Relaxed surfaces of Fe2Co2GaTe (P-6)

Miller indices refer to the conventional cell with roughly a = 9.0 Å, c = 4.1 Å. A slab's termination, or an adsorbate's site, needn't be the most stable one. Unless it was free, the lattice is the bulk crystal's, which may come from another functional.

A (10-10) slab (24 Co, 24 Fe, 12 Ga and 12 Te atoms, net moment 105.5 μB), relaxed in r2SCAN with the first 28 atoms held:
72
Lattice="4.0778 0 0 0 18.055 0 0 0 29.938" pbc="T T F"
Ga 0 6.108 12.138
Ga 0 15.136 12.138
Co 2.039 7.591 12.307
Co 2.039 16.619 12.307
Fe 0 1.433 12.406
Fe 0 10.461 12.406
Te 2.039 3.366 12.828
Te 2.039 12.393 12.828
Fe 0 8.242 13.527
Fe 0 17.269 13.527
Co 2.039 0.701 13.579
Co 2.039 9.729 13.579
Ga 0 1.297 14.948
Ga 0 10.324 14.948
Te 2.039 6.91 14.99
Te 2.039 15.938 14.99
Fe 2.039 0.46 16.17
Fe 2.039 9.488 16.17
Co 0 8.149 16.346
Co 0 17.177 16.346
Te 2.039 3.266 16.979
Te 2.039 12.293 16.979
Co 0 1.472 17.373
Co 0 10.499 17.373
Ga 0 6.136 17.71
Ga 0 15.163 17.71
Fe 2.039 7.612 17.824
Fe 2.039 16.64 17.824
Ga 0 14.005 6.878
Te 2.039 3.028 7.074
Fe 2.039 14.161 8.432
Fe 2.039 5.159 8.494
Co 0 3.762 8.621
Co 0 12.973 8.994
Te 2.039 16.845 9.036
Te 2.039 7.751 9.079
Co 0 5.999 9.609
Co 0 15.193 9.594
Ga 0 10.693 9.834
Ga 0 1.664 9.886
Fe 2.039 3.124 9.886
Fe 2.039 12.117 10.059
Fe 2.039 14.465 10.791
Fe 2.039 5.4 10.874
Fe 0 8.384 11.02
Co 2.039 9.765 11.022
Fe 0 17.409 11.013
Co 2.039 0.738 11.054
Co 0 3.9 11.121
Co 0 12.901 11.306
Fe 2.039 0.948 18.652
Fe 2.039 9.949 18.66
Fe 0 12.871 18.739
Fe 0 3.873 18.85
Co 2.039 5.208 18.854
Co 0 8.441 18.93
Co 2.039 14.275 18.891
Co 0 17.47 18.925
Ga 0 1.634 19.984
Ga 0 10.643 20.012
Co 2.039 12.129 19.995
Co 2.039 3.067 20.127
Fe 0 6.078 20.151
Fe 0 15.102 20.155
Te 2.039 16.919 20.734
Te 2.039 7.895 20.76
Fe 0 12.862 21.072
Co 2.039 5.318 21.209
Fe 0 3.859 21.284
Co 2.039 14.291 21.348
Ga 0 14.604 22.75
Te 2.039 3.382 22.896

A (0001) slab (18 Co, 18 Fe, 9 Ga and 9 Te atoms, net moment 78.6 μB), relaxed in r2SCAN with the first 18 atoms held:
54
Lattice="9.0275 0 0 -4.5137 7.818 0 0 0 24.4545" pbc="T T F"
Fe 5.3 1.405 11.208
Fe 3.081 2.526 11.208
Ga -1.595 2.794 11.208
Co 0.593 3.855 11.208
Fe 5.161 3.887 11.208
Ga 2.892 5.04 11.208
Co -1.472 5.377 11.208
Co 0.878 6.404 11.208
Ga -1.297 7.802 11.208
Co 3.812 1.353 13.247
Te 1.148 2.104 13.247
Co 5.95 2.625 13.247
Co 3.779 3.84 13.247
Fe -0.955 4.129 13.247
Fe 1.415 4.927 13.247
Te -3.266 5.772 13.247
Fe -0.46 6.58 13.247
Te 2.117 7.76 13.247
Ga -1.662 2.942 6.841
Ga 2.797 4.908 6.841
Ga -1.135 7.787 6.841
Fe 5.349 1.463 7.233
Fe 3.107 2.454 7.233
Fe 5.086 3.901 7.233
Co 0.529 3.936 7.269
Co -1.37 5.392 7.269
Co 0.841 6.309 7.269
Te 1.145 2.079 9.014
Te -3.286 5.787 9.014
Te 2.141 7.77 9.014
Co 3.848 1.315 9.184
Co 5.965 2.675 9.184
Co 3.728 3.828 9.184
Fe -0.97 4.083 9.181
Fe 1.463 4.936 9.181
Fe -0.493 6.617 9.181
Ga -1.546 2.712 15.236
Ga 2.938 5.123 15.236
Ga -1.392 7.801 15.236
Fe 5.303 1.337 15.278
Fe 3.02 2.557 15.278
Co 0.664 3.848 15.289
Fe 5.218 3.924 15.278
Co -1.513 5.319 15.289
Co 0.85 6.469 15.289
Co 3.829 1.356 17.163
Co 5.938 2.638 17.163
Co 3.774 3.823 17.163
Fe -0.734 3.964 17.221
Fe 1.448 5.2 17.221
Fe -0.713 6.472 17.221
Te 5.986 0.04 17.792
Te 1.556 2.613 17.792
Te 5.999 5.164 17.792

A (11-21) slab (24 Co, 24 Fe, 12 Ga and 12 Te atoms, net moment 106.8 μB), relaxed in r2SCAN with the first 26 atoms held:
72
Lattice="9.9058 0 0 -2.4349 9.6019 0 0 0 27.2564" pbc="T T F"
Co 2.016 9.045 11.54
Fe 8.187 4.192 11.576
Fe 6.165 5.636 11.669
Co 3.898 7.312 11.731
Fe 6.212 1.26 12.015
Co -0.287 6.109 12.163
Co 7.641 7.617 12.185
Fe 5.486 9.067 12.347
Ga 6.289 3.533 13.099
Ga 1.904 6.971 13.081
Co 8.271 1.875 13.182
Fe -0.166 8.404 13.207
Ga 0.2 0.283 13.299
Te 3.656 1.272 13.425
Te 0.334 3.762 13.492
Co 7.671 5.584 13.618
Fe 3.327 8.984 13.604
Te 5.243 6.833 14.075
Co 6.13 1.6 14.566
Fe -0.04 6.35 14.602
Fe 7.843 7.793 14.695
Co 5.577 9.47 14.757
Fe 7.891 3.417 15.041
Co 1.849 0.173 15.211
Co 1.392 8.267 15.189
Fe -0.306 1.623 15.372
Ga 4.133 5.321 7.166
Fe 6.154 3.881 7.446
Te 8.108 5.727 7.425
Co 2.432 7.039 7.447
Te 3.959 9.226 7.384
Co 0.368 6.723 8.586
Fe 6.426 1.872 8.796
Co 2.316 5.23 8.906
Fe 4.34 3.69 8.987
Fe 2.003 8.717 9.117
Co 7.863 3.816 9.238
Co 5.974 5.488 9.17
Fe 3.904 6.922 9.309
Ga 0.23 4.643 9.947
Ga 4.449 1.45 10.124
Fe 8.082 6.217 10.185
Co 4.124 9.309 10.175
Ga 6.03 7.742 10.269
Te -0.47 8.663 10.33
Te 8.607 1.589 10.431
Fe 1.653 6.786 10.589
Co 5.933 3.443 10.652
Te 3.464 4.678 11.251
Fe 3.979 1.024 16.132
Co 0.116 4.11 16.079
Ga 3.58 9.119 16.135
Ga 1.899 2.467 16.185
Ga 7.933 5.703 16.153
Fe 7.494 1.472 16.642
Te 5.445 3.329 16.739
Te 1.9 6.052 16.711
Co -0.578 7.739 16.676
Te 6.9 8.976 17.17
Co 8.113 3.685 17.507
Fe 1.579 8.719 17.568
Fe 1.93 0.41 17.721
Co -0.138 1.967 17.793
Co 5.437 0.986 18.141
Co 3.408 2.28 18.114
Fe -0.422 5.586 18.082
Fe 1.347 3.883 18.157
Ga 7.363 1.971 19.207
Ga 0.009 7.699 19.245
Co 3.543 0.314 19.479
Fe -0.635 3.56 19.52
Te 1.622 2.083 20.077

A (10-11) slab (18 Co, 18 Fe, 9 Ga and 9 Te atoms, net moment 78.9 μB), relaxed in r2SCAN with the first 23 atoms held:
54
Lattice="9.0275 0 0 4.5137 8.8176 0 0 0 25.6923" pbc="T T F"
Fe 4.053 1.731 10.746
Ga 7.433 6.249 10.689
Fe 3.081 6.011 10.813
Te 1.248 1.014 11.12
Fe 5.3 5.017 11.331
Fe 5.929 0.265 11.51
Fe 8.073 8.376 11.879
Ga 3.217 3.758 11.988
Co 12.807 8.119 12.013
Co 5.392 2.518 12.635
Co 5.95 7.042 12.575
Te 10.176 6.58 12.816
Co 3.042 1.607 13.11
Co 3.812 5.914 13.163
Ga 7.405 1.309 13.266
Fe 0.647 0.286 13.799
Co 5.107 0.258 13.814
Te 6.631 4.663 13.815
Ga 7.433 8.135 14.304
Fe 4.053 3.617 14.361
Fe 12.108 7.897 14.428
Te 10.276 2.9 14.735
Fe 5.3 6.903 14.947
Fe 8.378 8.555 7.324
Te 5.969 7.239 7.362
Fe 10.505 7.337 7.881
Ga 3.553 2.012 8.223
Fe 8.301 6.422 8.405
Co 3.76 6.246 8.534
Te 10.542 4.841 8.725
Co 5.94 5.252 9.024
Co 5.234 0.371 9.099
Co 3.902 4.018 9.547
Co 7.467 8.536 9.525
Ga 11.97 8.323 9.621
Te 6.375 2.824 9.93
Fe 5.2 7.272 10.16
Co 9.701 7.055 10.263
Fe 6.027 2.116 15.159
Co 8.34 1.278 15.535
Fe 3.587 1.387 15.494
Ga 3.194 5.667 15.758
Co 1.458 0.158 16.145
Co 5.333 4.42 16.231
Co 3.069 3.415 16.544
Te 10.054 8.392 16.587
Co 12.764 7.92 16.72
Ga 7.309 3.435 17.137
Co 5.02 2.215 17.235
Fe 9.598 2.338 17.248
Fe 7.384 1.085 17.604
Te 5.844 6.638 17.647
Ga 2.813 1.522 18.066
Fe 0.635 0.304 18.356

A (10-10) slab (12 Co, 12 Fe, 6 Ga and 6 Te atoms, net moment 52.3 μB), relaxed in r2SCAN with the first 11 atoms held:
36
Lattice="4.0778 0 0 0 9.0275 0 0 0 28.5274" pbc="T T F"
Ga 0 6.108 12.138
Co 2.039 7.591 12.307
Fe 0 1.433 12.406
Te 2.039 3.366 12.828
Fe 0 8.242 13.527
Co 2.039 0.701 13.579
Ga 0 1.297 14.948
Te 2.039 6.91 14.99
Fe 2.039 0.46 16.17
Co 0 8.149 16.346
Te 2.039 3.266 16.979
Ga 0 5.734 7.042
Te 2.039 2.773 7.228
Fe 2.039 5.096 8.449
Co 0 3.714 8.617
Te 2.039 7.78 9.113
Co 0 6.05 9.616
Ga 0 1.64 9.889
Fe 2.039 3.091 9.983
Fe 2.039 5.421 10.843
Fe 0 8.378 11.025
Co 2.039 0.732 11.082
Co 0 3.912 11.123
Co 0 1.477 17.405
Ga 0 6.148 17.575
Fe 2.039 7.634 17.927
Fe 2.039 0.955 18.694
Co 2.039 5.245 18.672
Fe 0 3.9 18.769
Co 0 8.479 18.95
Ga 0 1.677 20.04
Co 2.039 3.146 20.012
Fe 0 6.128 20.026
Te 2.039 7.891 20.794
Co 2.039 5.281 21.003
Fe 0 3.946 21.122

A (11-20) slab (18 Co, 18 Fe, 9 Ga and 9 Te atoms, net moment 79.2 μB), relaxed in r2SCAN with the first 18 atoms held:
54
Lattice="4.0778 0 0 0 15.6361 0 0 0 27.027" pbc="T T F"
Ga 0 2.778 11.644
Ga 0 12.842 11.671
Fe 0 5.292 11.833
Co 0 10.259 11.794
Ga 0 7.834 11.969
Fe 2.039 11.507 12.311
Co 2.039 3.978 12.531
Co 2.039 6.465 12.564
Fe 2.039 9.056 12.805
Fe 0 3.931 13.913
Co 0 11.781 13.859
Fe 0 6.413 14.052
Co 0 9.232 14.144
Te 2.039 13.532 14.414
Te 2.039 2.046 14.514
Co 2.039 5.193 14.702
Fe 2.039 10.709 14.681
Te 2.039 7.876 15.383
Ga 0 4.347 6.597
Ga 0 10.79 7.009
Ga 0 15.631 7.353
Fe 0 13.148 7.565
Co 0 2.376 7.899
Fe 2.039 3.698 8
Co 2.039 11.771 8.048
Co 2.039 14.293 8.114
Fe 2.039 1.095 8.344
Co 0 4.055 9.482
Fe 0 11.699 9.49
Fe 0 14.317 9.611
Te 2.039 5.742 9.83
Co 0 1.18 9.866
Te 2.039 9.854 9.945
Fe 2.039 2.748 10.158
Co 2.039 13.026 10.182
Te 2.039 15.617 11.033
Ga 0 5 16.203
Ga 0 10.614 16.196
Ga 0 0.019 16.338
Co 0 2.432 16.256
Fe 0 13.125 16.308
Fe 2.039 3.699 16.927
Co 2.039 11.797 17.05
Co 2.039 14.275 16.973
Fe 2.039 1.176 17.265
Co 0 3.814 18.35
Fe 0 11.95 18.437
Fe 0 14.445 18.509
Co 0 1.378 18.614
Co 2.039 13.273 19.097
Fe 2.039 2.647 19.161
Te 2.039 5.203 19.327
Te 2.039 10.761 19.626
Te 2.039 0.104 20.045

A (20-21) slab (24 Co, 24 Fe, 12 Ga and 12 Te atoms, net moment 107.2 μB), relaxed in r2SCAN with the first 30 atoms held:
72
Lattice="9.0275 0 0 4.5137 11.2976 0 0 0 27.289" pbc="T T F"
Te 6.631 7.319 11.338
Co 3.042 4.198 11.648
Fe 5.3 9.803 11.693
Ga 7.405 3.965 11.891
Co 1.436 0.822 12.223
Fe 4.053 6.503 12.19
Te 5.662 0.462 12.599
Co 5.107 3.145 12.746
Fe 9.675 3.167 12.723
Ga 12.244 8.82 12.719
Te 10.276 5.943 12.774
Co 12.84 11.239 13.142
Fe 5.929 5.358 13.384
Ga 2.919 2.411 13.513
Fe 7.594 2.225 13.706
Co 5.392 7.853 13.728
Fe 3.559 4.807 13.959
Co 8.293 4.607 14.168
Te 6.631 10.263 14.16
Fe 0.786 1.449 14.515
Co 3.042 7.142 14.47
Ga 7.405 6.909 14.713
Co 10.463 3.766 15.045
Fe 4.053 9.447 15.012
Te 5.662 3.405 15.421
Ga 7.731 0.466 15.541
Fe 9.675 6.111 15.545
Co 5.107 6.089 15.568
Te 10.276 8.887 15.596
Co 8.326 2.885 15.964
Te 5.971 10.689 7.324
Fe 10.629 10.927 7.715
Co 5.163 1.729 8.384
Te 6.053 4.193 8.362
Fe 8.354 10.425 8.41
Co 12.771 10.063 8.632
Co 2.893 1.18 8.963
Ga 7.468 1.163 9.008
Te 10.493 8.813 9.279
Fe 3.799 3.61 9.436
Co 5.929 9.186 9.483
Ga 3.528 6.026 9.709
Te 1.238 3.068 9.847
Fe 0.685 0.255 9.898
Co 5.21 0.059 10.073
Co 3.883 8.328 10.329
Fe 5.941 2.428 10.585
Ga 7.481 10.699 10.779
Fe 12.068 10.598 10.862
Co 5.348 4.813 10.969
Fe 3.612 1.84 11.13
Co 8.301 1.678 11.319
Fe 6.008 8.292 16.263
Ga 2.917 5.356 16.352
Fe 7.498 5.187 16.508
Co 5.38 10.849 16.453
Fe 3.613 7.728 16.812
Co 8.324 7.625 16.866
Te 1.811 1.947 17.097
Co 12.002 10.052 17.189
Fe 9.779 4.582 17.298
Co 10.47 6.895 17.747
Ga 7.325 10.179 17.686
Fe 8.458 0.876 17.857
Co 4.981 9.216 18.188
Fe 9.585 9.234 18.151
Te 5.558 6.237 18.371
Ga 7.947 3.321 18.488
Co 8.298 5.828 18.648
Fe 7.304 8.063 18.83
Ga 11.816 8.646 19.173
Fe 9.58 7.537 19.765

A (21-31) slab (30 Co, 30 Fe, 15 Ga and 15 Te atoms, net moment 134.5 μB), relaxed in r2SCAN with the first 46 atoms held:
90
Lattice="9.9058 0 0 0.7562 12.1424 0 0 0 28.2461" pbc="T T F"
Ga 1.938 7.527 11.381
Fe 10.242 9.472 11.42
Fe 1.845 1.559 11.459
Co 0.287 3.544 11.48
Te 2.893 10.877 11.545
Te 7.893 7.901 11.64
Fe 9.946 5.957 11.916
Co 10.324 11.987 11.964
Fe 6.098 0.647 12.051
Fe 8.258 1.907 12.069
Co 8.183 10.586 12.127
Ga 8.002 4.39 12.413
Te 4.663 5.392 12.355
Co 6.008 3.018 12.645
Ga 3.913 1.531 12.943
Co 2.265 3.446 12.985
Fe 2.062 5.934 13.362
Co 0.556 7.88 13.466
Fe 7.807 0.173 13.813
Ga 10.165 10.371 13.773
Te 0.458 1.578 13.938
Fe 10.072 4.402 13.852
Co 8.514 6.388 13.873
Te 6.214 10.744 14.033
Fe 8.267 8.8 14.308
Co 7.889 2.689 14.357
Fe 4.419 3.491 14.443
Co 5.748 1.287 14.52
Fe 6.579 4.751 14.461
Te 2.984 8.236 14.747
Ga 6.323 7.234 14.806
Co 4.329 5.861 15.038
Ga 2.234 4.374 15.335
Co 0.586 6.289 15.378
Fe 10.289 8.777 15.754
Co 8.783 10.724 15.859
Ga 7.73 1.072 16.166
Fe 6.129 3.017 16.206
Fe 8.393 7.245 16.244
Te 8.685 4.421 16.331
Co 6.835 9.231 16.266
Te 3.779 1.445 16.425
Co 6.211 5.532 16.749
Fe 6.589 11.644 16.701
Fe 2.741 6.334 16.836
Fe 4.9 7.594 16.854
Fe 3.405 0.212 7.5
Ga 2.373 10.577 7.636
Te 8.492 11.297 7.603
Co 10.255 9.284 8.196
Ga 3.384 4.675 8.721
Fe 5.523 0.126 8.79
Co 3.823 2.187 8.822
Fe 2.063 6.876 8.999
Co 1.935 0.518 9.242
Te 9.888 5.134 9.197
Fe 4.278 10.769 9.252
Fe 1.736 2.965 9.572
Fe 10.571 11.203 9.612
Co 2.126 9.224 9.674
Fe 8.481 9.813 9.768
Te 6.285 2.509 9.877
Co 9.9 7.687 9.875
Ga 9.656 1.529 9.985
Co 7.658 0.103 10.26
Co 4 0.595 10.609
Ga 6.259 10.668 10.683
Fe 3.742 3.145 11.034
Co 2.243 5.075 10.987
Co 4.102 4.233 16.875
Ga 4.615 10.085 17.068
Co 2.59 8.773 17.267
Te 1.204 11.092 17.331
Ga 0.555 7.161 17.759
Co 8.824 9.135 17.809
Fe 8.461 11.651 18.097
Co 6.141 1.388 18.164
Fe 4.765 5.899 18.634
Fe 6.668 10.021 18.639
Co 5.101 12.009 18.556
Ga 5.825 3.683 18.714
Te 7.037 7.248 18.847
Co 4.668 8.49 19.048
Te 2.587 4.653 19.131
Co 2.633 7.28 19.09
Fe 3.083 10.203 19.114
Fe 0.944 9.1 19.193
Co 7.076 11.976 19.928
Ga 8.971 10.378 20.173
Te 4.971 10.622 20.84
